Crystal record: Y2Zn3 (Cmcm)

This crystal was built from Y2Ga3 (Cmcm; itself a constructed crystal) by replacing Ga by Al, then replacing Al by Zn.

r2SCAN: meta-GGA DFT (our DFT code), gave the structure
HSE06: hybrid DFT (our DFT code), at the r2SCAN geometry
PBEsol: plane-wave DFT (our DFT code), relaxed for itself
PET-MAD-S 1.6: machine-learned potential, relaxed for itself

Computing times, on virtual CPUs of a shared AMD EPYC server
Method | k-points | One run
r2SCAN (our DFT code) | 8×10×10 | 1.7 min on 2 CPUs
r2SCAN (VASP) | 8×10×10 | not given
PBEsol (our DFT code) | 8×10×10 | 1.9 min on 1 CPU
r2SCAN+SOC (our DFT code) | 8×10×10 | 2.4 min on 6 CPUs
HSE06 (our DFT code) | 8×10×10 | 3.1 min on 16 CPUs
PET-MAD-S 1.6 | n/a | under 1 s on 1 CPU
One run is the wall time to compute the 10-atom cell from scratch, at fixed geometry with those k-points, plus any analysis of its bands, orbitals and charges, which differs between methods.

HSE06 tends to make a metal's bands too wide and its moments too large, so a GGA is often nearer to measurement. The density of states is a broadened average over interpolated bands, and can be 20% or more from the value at the Fermi level itself.

Method | Formation energy (eV/atom) | Volume per atom (Å³) | Bulk modulus (GPa) | Density of states within 0.4 eV of E_F (states/eV per atom)
r2SCAN | −0.408 | 21.43 | n/a | 0.82
HSE06 | n/a | n/a | n/a | 0.68
PBEsol | −0.360 | 20.62 | n/a | 0.90
PET-MAD-S 1.6 | −0.427 | 21.29 | 62 | n/a

It has no band gap in r2SCAN. It has none in HSE06 either.

At 0 K, PET-MAD-S 1.6 finds a vibration that is very soft or unstable.

The crystal is orthorhombic (Cmcm). Its primitive cell in JSON:
{"lattice_angstrom": [[0.0, 0.0, -4.3959], [-3.6717, 0.0, 0.0], [-1.8359, 13.2754, 0.0]], "species": ["Zn", "Zn", "Zn", "Zn", "Zn", "Zn", "Y", "Y", "Y", "Y"], "fractional": [[0.75, 0.6176, 0.7648], [0.25, 0.3824, 0.2352], [0.75, 0.5232, 0.9537], [0.25, 0.4768, 0.0463], [0.75, 0.3298, 0.3405], [0.25, 0.6702, 0.6595], [0.75, 0.9278, 0.1444], [0.25, 0.0722, 0.8556], [0.75, 0.2069, 0.5861], [0.25, 0.7931, 0.4139]]}